Relaxed structures: Fm-3m TiN(100) on R-3m RbTmO2(0001)

9 cells of TiN(100) on 8 of RbTmO2(0001), with [01-3] along [11-20]; the film is strained by +3.2% and −3.6% in the plane and +0.4% along its normal. The learned potential PET-MAD placed the film on the substrate, for up to three pairs of terminations. DFT then relaxed up to 6 Å on each side of the interface, with the rest of the substrate held and the rest of the film rigid, and the same atoms of each slab alone.

The interface (54 N, 48 O, 24 Rb, 54 Ti and 24 Tm atoms), relaxed in r2SCAN+rVV10:
204
Lattice="3.4033 -5.8946 0 11.9115 2.9473 0 0 0 48" pbc="T T F"
Rb 4.979 -3.022 7.457
Rb 11.785 -3.022 7.457
Rb 3.277 -0.075 7.457
Rb 10.084 -0.075 7.457
O 6.743 -3.964 9.306
O 5.041 -1.017 9.306
O 11.848 -1.017 9.306
O 10.146 1.931 9.306
O 3.443 -3.903 9.411
O 10.25 -3.903 9.411
O 1.742 -0.956 9.411
O 8.548 -0.956 9.411
Tm 6.812 -1.96 10.417
Tm 13.618 -1.96 10.417
Tm 5.11 0.988 10.417
Tm 11.916 0.988 10.417
Tm 5.092 -4.917 10.565
Tm 3.39 -1.97 10.565
Tm 10.197 -1.97 10.565
Tm 8.495 0.977 10.565
O 8.47 -2.966 11.656
O 5.127 -2.931 11.709
O 11.934 -2.931 11.709
O 3.425 0.017 11.709
O 6.769 -0.019 11.656
O 10.232 0.017 11.709
O 13.575 -0.019 11.656
O 11.873 2.928 11.656
Rb 3.403 -3.93 13.761
Rb 6.806 -3.93 13.761
Rb 10.21 -3.93 13.761
Rb 1.702 -0.982 13.761
Rb 5.105 -0.982 13.761
Rb 8.508 -0.982 13.761
Rb 11.912 -0.982 13.761
Rb 10.21 1.965 13.761
O 5.105 -4.912 15.868
O 3.403 -1.965 15.868
O 6.806 -1.965 15.868
O 10.21 -1.965 15.868
O 13.613 -1.965 15.868
O 5.105 0.982 15.868
O 8.508 0.982 15.868
O 11.912 0.982 15.868
Tm 1.702 -2.947 16.991
Tm 5.105 -2.947 16.991
Tm 8.508 -2.947 16.991
Tm 11.912 -2.947 16.991
Tm 0 0 16.991
Tm 3.403 0 16.991
Tm 6.806 0 16.991
Tm 10.21 0 16.991
O 3.403 -3.93 18.114
O 6.807 -3.93 18.114
O 10.21 -3.93 18.114
O 1.702 -0.982 18.114
O 5.105 -0.982 18.114
O 8.508 -0.982 18.114
O 11.912 -0.982 18.114
O 10.21 1.965 18.114
Rb 5.105 -4.912 20.221
Rb 3.403 -1.965 20.221
Rb 6.806 -1.965 20.221
Rb 10.21 -1.965 20.221
Rb 13.613 -1.965 20.221
Rb 5.105 0.982 20.221
Rb 8.508 0.982 20.221
Rb 11.912 0.982 20.221
O 3.432 -5.878 22.349
O 5.077 -2.965 22.299
O 11.884 -2.965 22.297
O 1.732 -2.933 22.35
O 8.538 -2.932 22.35
O 3.377 -0.017 22.297
O 6.836 0.015 22.35
O 10.183 -0.018 22.299
Tm 6.814 -3.926 23.392
Tm 5.113 -0.98 23.392
Tm 11.92 -0.981 23.392
Tm 10.216 1.969 23.392
Tm 3.387 -3.941 23.528
Tm 10.194 -3.941 23.522
Tm 1.687 -0.992 23.524
Tm 8.494 -0.992 23.531
O 6.758 -1.995 24.5
O 13.563 -1.996 24.502
O 5.057 0.953 24.5
O 11.866 0.954 24.497
O 5.163 -4.881 24.6
O 3.461 -1.931 24.601
O 10.269 -1.933 24.602
O 8.566 1.014 24.599
Rb 5.207 -2.877 26.436
Rb 11.986 -2.898 26.435
Rb 3.511 0.072 26.434
Rb 10.351 0.088 26.436
N 5.267 -4.383 29.788
N 8.288 -4.382 29.804
N 2.053 -1.436 29.806
N 5.074 -1.435 29.787
N 8.101 -1.435 29.812
N 11.127 -1.435 29.784
N 14.15 -1.435 29.811
N 7.914 1.512 29.797
N 10.934 1.512 29.795
Ti 3.652 -2.909 29.993
Ti 6.689 -2.909 29.995
Ti 9.704 -2.909 29.986
Ti 12.737 -2.909 30
Ti 0.442 0.039 29.981
Ti 3.468 0.038 30.001
Ti 6.496 0.039 29.982
Ti 9.514 0.039 29.998
Ti 12.549 0.039 29.988
Ti 5.264 -4.383 31.997
Ti 8.292 -4.383 32.001
N 3.658 -2.908 31.969
N 6.683 -2.91 31.969
N 9.708 -2.908 31.965
N 12.733 -2.909 31.972
Ti 2.048 -1.434 32.001
Ti 5.077 -1.435 31.997
Ti 8.1 -1.435 32.003
Ti 11.125 -1.435 31.996
Ti 14.152 -1.436 32.002
N 0.443 0.039 31.963
N 3.469 0.039 31.973
N 6.494 0.038 31.964
N 9.518 0.039 31.972
N 12.544 0.038 31.966
Ti 7.909 1.513 31.999
Ti 10.94 1.511 31.998
N 5.265 -4.383 34.116
N 8.291 -4.383 34.117
Ti 3.659 -2.91 34.06
Ti 6.683 -2.909 34.06
Ti 9.709 -2.91 34.059
Ti 12.734 -2.909 34.06
N 2.051 -1.435 34.117
N 5.076 -1.436 34.115
N 8.101 -1.435 34.118
N 11.126 -1.435 34.115
N 14.152 -1.435 34.118
Ti 0.444 0.038 34.059
Ti 3.47 0.038 34.06
Ti 6.494 0.038 34.059
Ti 9.519 0.038 34.06
Ti 12.545 0.038 34.059
N 7.912 1.512 34.116
N 10.938 1.512 34.116
Ti 5.264 -4.382 36.224
Ti 8.29 -4.381 36.224
N 3.659 -2.91 36.195
N 6.684 -2.91 36.195
N 9.709 -2.91 36.195
N 12.734 -2.91 36.195
Ti 2.05 -1.434 36.224
Ti 5.075 -1.434 36.224
Ti 8.101 -1.434 36.224
Ti 11.126 -1.434 36.224
Ti 14.151 -1.434 36.224
N 0.445 0.037 36.195
N 3.47 0.037 36.195
N 6.495 0.037 36.195
N 9.52 0.037 36.195
N 12.545 0.037 36.195
Ti 7.912 1.513 36.224
Ti 10.937 1.513 36.224
N 5.266 -4.385 38.329
N 8.291 -4.385 38.329
Ti 3.658 -2.912 38.308
Ti 6.683 -2.912 38.308
Ti 9.709 -2.912 38.308
Ti 12.734 -2.912 38.308
N 2.052 -1.438 38.329
N 5.077 -1.438 38.329
N 8.102 -1.438 38.329
N 11.127 -1.438 38.329
N 14.152 -1.438 38.329
Ti 0.444 0.036 38.308
Ti 3.469 0.036 38.308
Ti 6.494 0.036 38.308
Ti 9.52 0.036 38.308
Ti 12.545 0.036 38.308
N 7.913 1.51 38.329
N 10.938 1.51 38.329
Ti 5.268 -4.386 40.312
Ti 8.293 -4.386 40.312
Ti 2.054 -1.438 40.312
Ti 5.079 -1.439 40.312
Ti 8.104 -1.439 40.312
Ti 11.129 -1.439 40.312
Ti 14.154 -1.439 40.312
Ti 7.915 1.509 40.312
Ti 10.94 1.509 40.312
N 3.661 -2.91 40.502
N 6.686 -2.91 40.502
N 9.711 -2.91 40.502
N 12.736 -2.91 40.502
N 0.446 0.037 40.502
N 3.471 0.037 40.502
N 6.497 0.037 40.502
N 9.522 0.037 40.502
N 12.547 0.037 40.502

The strained slab of Fm-3m TiN(100) alone (54 N and 54 Ti atoms), relaxed in r2SCAN+rVV10:
108
Lattice="3.4033 -5.8946 0 11.9115 2.9473 0 0 0 24" pbc="T T F"
N 5.264 -4.383 6.662
N 8.29 -4.383 6.663
N 2.05 -1.436 6.663
N 5.075 -1.436 6.662
N 8.101 -1.436 6.662
N 11.126 -1.436 6.662
N 14.151 -1.436 6.662
N 7.911 1.512 6.662
N 10.937 1.511 6.663
Ti 3.657 -2.909 6.841
Ti 6.683 -2.91 6.841
Ti 9.707 -2.91 6.841
Ti 12.732 -2.909 6.841
Ti 0.443 0.038 6.841
Ti 3.468 0.038 6.841
Ti 6.493 0.038 6.841
Ti 9.519 0.037 6.841
Ti 12.544 0.038 6.841
N 3.657 -2.909 8.817
N 6.683 -2.91 8.817
N 9.708 -2.91 8.817
N 12.732 -2.909 8.817
N 0.444 0.038 8.817
N 3.468 0.038 8.817
N 6.493 0.038 8.817
N 9.519 0.037 8.817
N 12.544 0.038 8.817
Ti 5.264 -4.382 8.853
Ti 8.29 -4.383 8.853
Ti 2.05 -1.436 8.853
Ti 5.076 -1.436 8.853
Ti 8.1 -1.435 8.853
Ti 11.126 -1.436 8.853
Ti 14.152 -1.436 8.853
Ti 7.913 1.511 8.853
Ti 10.936 1.513 8.853
Ti 3.657 -2.909 10.907
Ti 6.683 -2.91 10.907
Ti 9.708 -2.91 10.907
Ti 12.733 -2.91 10.907
Ti 0.443 0.038 10.907
Ti 3.469 0.038 10.907
Ti 6.494 0.038 10.907
Ti 9.519 0.038 10.907
Ti 12.544 0.037 10.907
N 5.265 -4.383 10.97
N 8.29 -4.383 10.97
N 2.051 -1.436 10.97
N 5.076 -1.436 10.97
N 8.101 -1.436 10.97
N 11.126 -1.436 10.97
N 14.151 -1.436 10.97
N 7.912 1.512 10.97
N 10.937 1.512 10.97
N 3.658 -2.91 13.047
N 6.684 -2.91 13.047
N 9.709 -2.91 13.047
N 12.734 -2.91 13.047
N 0.444 0.037 13.047
N 3.469 0.037 13.047
N 6.495 0.037 13.047
N 9.52 0.037 13.047
N 12.545 0.037 13.047
Ti 5.264 -4.382 13.076
Ti 8.289 -4.382 13.076
Ti 2.05 -1.435 13.076
Ti 5.075 -1.435 13.076
Ti 8.1 -1.435 13.076
Ti 11.125 -1.435 13.076
Ti 14.15 -1.435 13.076
Ti 7.911 1.513 13.076
Ti 10.936 1.513 13.076
N 5.266 -4.385 15.181
N 8.291 -4.385 15.181
Ti 3.658 -2.912 15.159
Ti 6.683 -2.912 15.159
Ti 9.708 -2.912 15.159
Ti 12.733 -2.912 15.159
N 2.051 -1.438 15.181
N 5.077 -1.438 15.181
N 8.102 -1.438 15.181
N 11.127 -1.438 15.181
N 14.152 -1.438 15.181
Ti 0.444 0.035 15.159
Ti 3.469 0.035 15.159
Ti 6.494 0.035 15.159
Ti 9.519 0.035 15.159
Ti 12.544 0.035 15.159
N 7.913 1.509 15.181
N 10.938 1.509 15.181
Ti 5.267 -4.386 17.164
Ti 8.292 -4.386 17.164
Ti 2.053 -1.439 17.164
Ti 5.078 -1.439 17.164
Ti 8.103 -1.439 17.164
Ti 11.129 -1.439 17.164
Ti 14.154 -1.439 17.164
Ti 7.914 1.508 17.164
Ti 10.939 1.508 17.164
N 3.66 -2.911 17.353
N 6.685 -2.911 17.353
N 9.71 -2.911 17.353
N 12.735 -2.911 17.353
N 0.446 0.036 17.353
N 3.471 0.036 17.353
N 6.496 0.036 17.353
N 9.521 0.036 17.353
N 12.546 0.036 17.353
